Relaxed surfaces of Li2ZnF4 (R-3)

Miller indices refer to the conventional cell with roughly a = 14.3 Å, c = 9.5 Å. A slab's termination, or an adsorbate's site, needn't be the most stable one. Unless it was free, the lattice is the bulk crystal's, which may come from another functional.

A (21-31) slab (72 F, 36 Li and 18 Zn atoms), relaxed in r2SCAN:
126
Lattice="8.7053 0 0 0.7686 14.9599 0 0 0 26.0664" pbc="T T F"
F 1.524 1.198 7.133
F 5.108 8.683 7.216
F 4.447 2.798 7.318
Li 3.298 1.461 7.476
Li 6.653 9.467 7.512
Li 1.406 14.332 7.524
Li 1.936 6.202 7.641
F 8.168 8.597 7.576
F 9.126 12.74 7.618
F 7.957 3.442 7.704
F 2.122 7.949 7.877
F 2.924 13.336 7.941
Li 2.091 11.66 8.203
Li 7.671 5.092 8.257
Zn 0.349 2.101 8.373
F 2.954 5.005 8.462
Zn 3.745 8.752 8.484
Zn 4.658 4.103 8.621
F 6.574 10.993 8.583
F 6.008 5.434 8.839
F 0.467 5.993 8.773
F 3.543 10.629 8.837
F 8.547 0.337 8.93
Zn 8.117 11.979 9.043
Zn 9.042 8.049 9.13
F 3.494 0.765 9.163
F 0.864 10.739 9.326
Zn 3.574 14.018 9.592
Li 5.088 11.19 9.69
Li 1.659 4.817 9.805
F 1.094 3.05 9.885
F 4.298 7.713 9.989
Li 5.903 6.807 10.14
F 5.018 12.948 10.194
F 7.399 7.927 10.257
F 4.668 3.3 10.377
F 7.91 13.175 10.529
F 1.582 8.381 10.558
Li 9.219 14.523 10.596
Li 3.999 1.639 10.697
F 2.142 13.648 10.778
Li 1.378 10.146 11.001
Li 2.978 7.351 11.232
F 5.523 10.208 11.195
F 2.297 5.637 11.307
Li 6.255 13.641 11.31
Li 7.077 9.224 11.51
Li 0.882 2.256 11.574
F 5.175 0.5 11.659
F 8.195 1.029 11.674
F 2.516 1.391 11.776
F 5.607 5.94 11.791
F 8.432 10.449 11.818
Li 5.126 4.163 11.935
F 2.726 10.89 12.005
Li 2.443 12.685 12.343
Zn 4.294 9.907 12.611
Zn 6.584 1.301 12.688
F 6.427 3.181 12.835
F 0.673 3.619 12.83
F 3.709 8.09 12.84
F 6.467 12.788 12.903
Zn 2.123 4.832 13.049
Zn 8.119 11.877 13.018
F 3.776 3.921 13.164
F 6.534 8.62 13.227
F 0.864 13.09 13.236
F 3.815 13.528 13.231
Zn 2.89 0.449 13.379
Zn 5.948 6.802 13.456
Li 7.8 4.025 13.724
F 7.516 5.819 14.061
Li 5.116 12.546 14.131
F 1.81 6.261 14.248
F 6.958 0.359 14.29
F 4.635 10.77 14.275
F 1.279 0.721 14.392
F 4.299 1.249 14.407
Li 9.36 14.453 14.492
Li 3.166 7.485 14.557
Li 3.987 3.068 14.756
Li 7.264 9.358 14.835
F 7.946 11.073 14.76
F 4.719 6.501 14.871
Li 8.864 6.563 15.065
F 8.1 3.062 15.289
Li 5.475 0.11 15.37
Li 1.023 2.186 15.471
F 2.332 3.534 15.537
F 8.66 8.328 15.509
F 5.574 13.409 15.689
F 2.844 8.782 15.81
F 5.224 3.761 15.873
Li 4.34 9.902 15.927
F 5.945 8.997 16.077
F 9.148 13.659 16.182
Li 8.584 11.892 16.262
Li 5.155 5.52 16.377
Zn 6.668 2.691 16.474
F 0.673 5.971 16.74
F 5.98 0.984 16.904
Zn 1.201 8.66 16.936
Zn 2.125 4.731 17.024
F 0.927 1.413 17.137
F 6.699 6.081 17.23
F 4.234 11.275 17.227
F 1.07 10.716 17.294
Zn 5.584 12.606 17.445
F 3.668 5.716 17.483
Zn 6.498 7.957 17.583
F 7.288 11.705 17.605
Zn 1.188 14.608 17.693
Li 2.572 11.618 17.81
Li 8.151 5.049 17.863
F 7.318 3.373 18.126
F 8.121 8.761 18.19
F 1.117 3.969 18.449
Li 8.307 10.508 18.425
F 2.285 13.267 18.363
Li 0.131 2.377 18.542
F 2.075 8.113 18.49
Li 6.176 0.288 18.59
Li 3.59 7.242 18.555
F 5.795 13.911 18.748
F 7.949 0.552 18.934
F 5.134 8.027 18.85

A (11-20) slab (48 F, 24 Li and 12 Zn atoms), relaxed in r2SCAN with the first 36 atoms held:
84
Lattice="8.7053 0 0 3.4141 8.8038 0 0 0 27.9666" pbc="T T F"
F 4.653 0.722 11.562
F 4.355 7.634 11.58
F 7.642 1.217 11.656
F 5.701 3.691 11.663
F 3.067 4.68 11.66
F 6.966 6.577 11.696
F 1.876 1.782 11.778
F 8.81 4.218 11.811
F 10.008 7.113 11.924
Li 6.254 0.091 12.207
Zn 7.39 3.03 12.208
Li 8.593 5.981 12.316
Zn 3.365 1.215 12.861
Li 4.404 4.229 12.853
Li 5.64 7.081 12.864
F 3.856 2.764 13.833
F 4.864 5.732 13.837
F 6.232 8.516 13.908
F 5.887 0.288 14.059
F 7.256 3.072 14.13
F 8.264 6.04 14.134
Li 6.48 1.722 15.102
Li 7.715 4.575 15.114
Zn 8.754 7.589 15.106
Li 3.527 2.823 15.65
Zn 4.729 5.774 15.759
Li 5.865 8.713 15.76
F 2.112 1.691 16.042
F 3.31 4.585 16.156
F 10.244 7.021 16.189
F 5.154 2.227 16.27
F 9.053 4.124 16.306
F 6.419 5.113 16.304
F 4.477 7.587 16.311
F 7.764 1.17 16.387
F 7.466 8.082 16.405
F 2.259 1.595 7.185
F 3.248 4.776 7.256
Zn 2.704 3.184 8.009
F 5.456 7.132 7.969
Li 1.824 0.118 8.052
Li 3.949 6.119 8.179
Li 9.448 7.221 8.849
F 5.9 0.226 9.119
F 0.344 0.612 9.167
F 4.136 2.64 9.247
F 8.069 6.118 9.195
F 11.142 6.795 9.207
F 10.078 3.635 9.39
F 7.121 3.15 9.532
Zn 7.382 1.278 9.574
Li 8.48 4.399 9.563
Li 4.308 0.946 9.791
F 4.801 5.549 9.834
Zn 6.314 6.797 9.8
F 6.237 8.763 9.76
Li 5.298 3.814 9.917
Li 1.302 0.417 10.736
Zn 2.966 6.453 11.016
Li 1.78 3.501 11.184
Li 10.34 5.302 16.782
Zn 9.153 2.351 16.95
Li 10.818 8.386 17.231
Li 6.822 4.99 18.05
F 7.318 3.255 18.133
F 5.883 0.041 18.206
Zn 5.806 2.007 18.167
Li 7.812 7.858 18.176
Li 3.64 4.405 18.403
F 4.998 5.653 18.435
Zn 4.738 7.525 18.392
F 2.042 5.169 18.576
F 7.984 6.164 18.72
F 0.977 2.008 18.76
F 4.051 2.686 18.771
F 11.776 8.191 18.799
F 6.22 8.578 18.848
Li 2.671 1.582 19.117
Li 8.17 2.684 19.787
Li 10.296 8.686 19.914
F 6.664 1.672 19.998
Zn 9.416 5.62 19.957
F 8.871 4.028 20.711
F 9.86 7.209 20.782

A (10-10) slab (72 F, 36 Li and 18 Zn atoms), relaxed in r2SCAN with the first 54 atoms held:
126
Lattice="9.4427 0 0 0 14.058 0 0 0 26.3513" pbc="T T F"
Li 5.535 9.826 10.837
Zn 2.349 9.927 10.77
Li 8.641 9.925 10.767
F 7.087 2.287 11.088
F 3.94 2.422 11.127
F 8.65 11.738 11.069
F 0.792 2.32 11.224
F 5.503 11.636 11.166
F 2.355 11.771 11.205
Li 0.801 4.133 11.526
Zn 7.093 4.131 11.523
Li 3.907 4.232 11.456
F 5.472 4.706 12.314
F 2.34 4.824 12.251
F 8.692 4.626 12.447
F 5.545 0.076 12.473
Zn 3.946 1.123 12.507
Li 7.096 1.119 12.507
F 2.34 9.088 12.504
F 2.324 0.15 12.609
Li 0.76 1.13 12.627
F 5.472 9.202 12.575
F 8.692 9.357 12.578
F 8.635 0.146 12.743
Li 5.494 12.281 12.887
Zn 8.644 12.283 12.883
Li 2.388 12.391 12.937
Li 3.907 8.696 13.414
Li 0.801 8.806 13.465
Zn 7.093 8.804 13.468
F 7.103 6.883 13.609
Li 5.535 5.899 13.724
F 3.971 6.879 13.742
Zn 2.349 5.906 13.845
Li 8.641 5.91 13.844
F 7.046 11.73 13.773
F 0.823 11.885 13.777
F 3.955 11.999 13.847
F 7.046 2.403 13.905
F 0.751 6.953 13.878
F 0.823 2.323 14.037
F 3.955 2.205 14.1
Li 5.494 2.896 14.825
Zn 8.644 2.898 14.828
Li 2.388 2.797 14.895
F 5.503 4.709 15.127
F 3.94 9.316 15.146
F 2.355 4.607 15.224
F 0.792 9.451 15.186
F 8.65 4.742 15.263
F 7.087 9.349 15.282
Li 0.76 11.261 15.515
Zn 3.946 11.16 15.582
Li 7.096 11.162 15.584
F 9.273 8.889 7.172
F 6.067 9.122 7.383
Li 0.487 7.269 7.549
F 2.63 9.005 7.614
F 2.073 6.205 7.724
Li 3.593 7.447 7.877
Zn 0.919 10.17 8.016
Li 7.022 10.558 7.998
F 8.313 6.501 8.068
F 5.261 6.587 8.205
Li 3.967 10.304 8.196
F 8.723 11.329 8.337
Zn 6.849 7.716 8.387
F 5.455 11.553 8.387
F 2.3 11.426 8.531
F 2.205 2.701 8.623
F 8.53 2.705 8.613
F 5.416 2.809 8.662
Zn 2.199 4.657 8.819
Li 8.429 4.733 8.804
Li 5.406 4.709 8.852
Li 6.899 1.901 9.249
Li 3.974 1.934 9.335
Zn 0.575 1.844 9.398
F 0.73 14.003 9.399
Li 8.659 12.825 9.482
F 7.062 13.954 9.453
Li 2.295 12.928 9.689
Zn 5.474 12.922 9.739
F 3.903 14.026 9.653
F 0.561 4.728 9.773
F 3.803 4.886 9.754
F 6.96 4.967 9.814
F 7.112 9.065 9.872
F 0.746 9.357 9.911
F 3.989 9.439 9.925
F 2.306 11.648 16.426
F 5.549 11.73 16.441
F 8.778 2.062 16.537
F 8.626 12.022 16.48
F 2.493 2.143 16.597
F 5.734 2.301 16.578
Zn 0.821 8.165 16.613
F 2.392 7.061 16.698
Li 4 8.159 16.662
F 8.676 7.133 16.899
Li 7.078 8.262 16.869
Li 2.321 5.095 17.016
Zn 5.72 5.185 16.953
F 5.565 7.084 16.952
Li 8.839 5.128 17.102
Li 0.889 2.32 17.5
Li 7.309 2.296 17.548
Zn 4.096 2.372 17.533
F 0.879 4.22 17.689
F 4.09 4.328 17.728
F 7.208 4.324 17.739
F 3.995 9.661 17.821
F 0.84 9.534 17.964
F 7.015 9.758 18.014
Zn 8.889 13.371 17.965
F 1.034 0.442 18.146
Li 2.328 10.783 18.156
F 7.424 0.528 18.283
Zn 5.376 10.917 18.335
Li 8.716 10.529 18.353
Li 2.702 13.64 18.474
F 4.222 0.824 18.628
F 3.665 12.082 18.737
Li 5.808 13.818 18.803
F 0.228 11.965 18.969
F 6.465 12.198 19.18

A (0001) slab (96 F, 48 Li and 24 Zn atoms), relaxed in r2SCAN:
168
Lattice="14.058 0 0 7.029 12.1746 0 0 0 25.149" pbc="T T F"
F 3.901 0.383 7.004
F 12.245 0.38 6.954
F 1.236 1.38 6.954
F 11.776 3.187 7.004
F 5.41 8.604 7.004
F 7.606 10.414 6.954
Li 4.933 1.841 7.087
Li 13.25 1.939 7.064
Li 9.997 3.351 7.087
Li 6.157 6.982 7.087
Li 19.812 10.506 7.064
Li 9.112 11.905 7.064
F 13.771 5.239 7.347
F 16.693 9.306 7.347
F 11.71 9.804 7.347
F 6.454 0.942 7.496
F 10.015 5.119 7.496
F 4.617 6.114 7.496
Zn 11.988 5.012 7.808
Zn 17.781 7.876 7.808
Zn 12.405 11.461 7.808
F 9.174 2.632 8.527
F 4.721 2.914 8.527
F 16.286 4.107 8.51
Li 15.092 5.573 8.532
F 7.192 6.629 8.527
F 9.472 8.191 8.51
Li 11.338 8.492 8.532
Li 15.743 10.284 8.532
F 16.416 12.051 8.51
Zn 11.238 0.249 8.56
Li 7.979 1.061 8.628
Zn 1.625 2.318 8.56
Li 3.958 4.734 8.628
Li 9.15 6.38 8.628
Zn 8.224 9.608 8.56
F 13.774 2.363 8.816
F 11.777 6.697 8.84
F 16.428 6.851 8.84
F 19.183 10.747 8.816
F 13.969 10.801 8.84
F 9.217 11.239 8.816
F 4.808 0.011 9.812
F 11.645 4.158 9.812
F 4.634 8.006 9.812
Zn 5.301 1.905 10.04
Zn 9.758 3.639 10.04
Zn 6.028 6.631 10.04
F 11.472 1.322 10.146
F 2.438 1.579 10.146
F 7.177 9.274 10.146
Li 12.774 2.691 10.224
F 14.157 5.513 10.226
F 11.754 9.332 10.226
F 16.263 9.504 10.226
Li 19.398 9.717 10.224
Li 10.002 11.941 10.224
F 7.183 1.578 10.251
F 4.804 5.165 10.251
F 9.1 5.432 10.251
Li 12.365 5.911 10.364
Li 16.814 7.753 10.364
Li 12.995 10.685 10.364
Li 11.152 0.327 11.693
Li 1.736 2.353 11.693
F 4.881 2.609 11.748
F 13.926 2.767 11.701
F 9.358 2.923 11.748
F 6.848 6.643 11.748
Li 8.199 9.494 11.693
F 18.756 10.677 11.701
F 9.491 10.905 11.701
Li 8.178 1.491 11.818
Li 4.231 4.347 11.818
Zn 15.17 5.432 11.802
Li 8.678 6.337 11.818
Zn 11.177 8.495 11.802
Zn 15.826 10.422 11.802
F 9.343 0.062 11.905
F 2.411 4.052 11.905
F 12.025 6.767 11.94
F 16.243 7.031 11.94
F 9.333 8.06 11.905
F 13.905 10.552 11.94
F 4.725 0.056 13.244
F 11.873 1.086 13.209
F 2.033 1.35 13.209
F 11.647 4.064 13.244
F 4.715 8.054 13.244
F 7.182 9.739 13.209
Li 5.38 1.78 13.331
Zn 12.946 2.684 13.347
Li 9.827 3.769 13.331
Li 5.88 6.626 13.331
Zn 19.319 9.869 13.347
Zn 9.91 11.796 13.347
F 7.21 1.473 13.401
F 4.7 5.194 13.401
F 14.19 5.349 13.448
F 9.177 5.507 13.401
F 11.596 9.386 13.448
F 16.389 9.614 13.448
Li 12.322 5.763 13.456
Li 16.964 7.789 13.456
Li 12.888 10.797 13.456
Li 11.301 0.364 14.785
Li 1.693 2.205 14.785
Li 8.092 9.605 14.785
F 13.959 2.603 14.923
F 4.958 2.685 14.898
F 9.254 2.952 14.898
Li 15.342 5.425 14.925
F 6.875 6.538 14.898
Li 11.085 8.35 14.925
Li 15.747 10.574 14.925
F 18.882 10.787 14.923
F 9.333 10.959 14.923
F 11.62 6.538 15.003
F 16.644 6.794 15.003
F 13.91 11.017 15.003
Zn 8.03 1.485 15.109
Zn 4.3 4.478 15.109
Zn 8.757 6.212 15.109
F 9.424 0.111 15.337
F 2.413 3.958 15.337
F 9.25 8.106 15.337
F 11.688 1.265 16.309
F 2.281 1.419 16.309
F 14.342 5.753 16.333
F 11.87 9.052 16.333
F 7.118 9.49 16.309
F 15.962 9.544 16.333
Li 4.908 1.737 16.521
Li 10.1 3.382 16.521
Li 6.079 7.055 16.521
F 6.866 1.487 16.622
Li 13.024 2.543 16.617
F 11.83 4.01 16.639
F 9.337 5.203 16.622
F 4.884 5.485 16.622
Zn 12.433 5.798 16.589
Zn 16.878 7.868 16.589
F 18.729 8.24 16.639
Li 19.401 10.007 16.617
Zn 12.863 10.683 16.589
Li 9.749 11.799 16.617
F 11.615 12.099 16.639
Zn 10.335 0.24 17.341
Zn 2.07 3.104 17.341
Zn 8.682 8.83 17.341
F 9.44 2.002 17.653
F 4.043 2.998 17.653
F 7.604 7.175 17.653
F 14.345 2.877 17.802
F 9.377 10.487 17.802
F 18.452 10.985 17.802
Li 7.901 1.134 18.062
Li 4.061 4.765 18.062
F 16.34 4.929 18.145
Li 14.866 6.178 18.085
Li 9.125 6.275 18.062
F 10.157 7.733 18.145
Li 11.975 8.386 18.085
Li 15.333 9.785 18.085
F 15.677 11.686 18.145
F 12.822 6.736 18.195
F 15.871 7.736 18.195
F 13.481 9.877 18.195
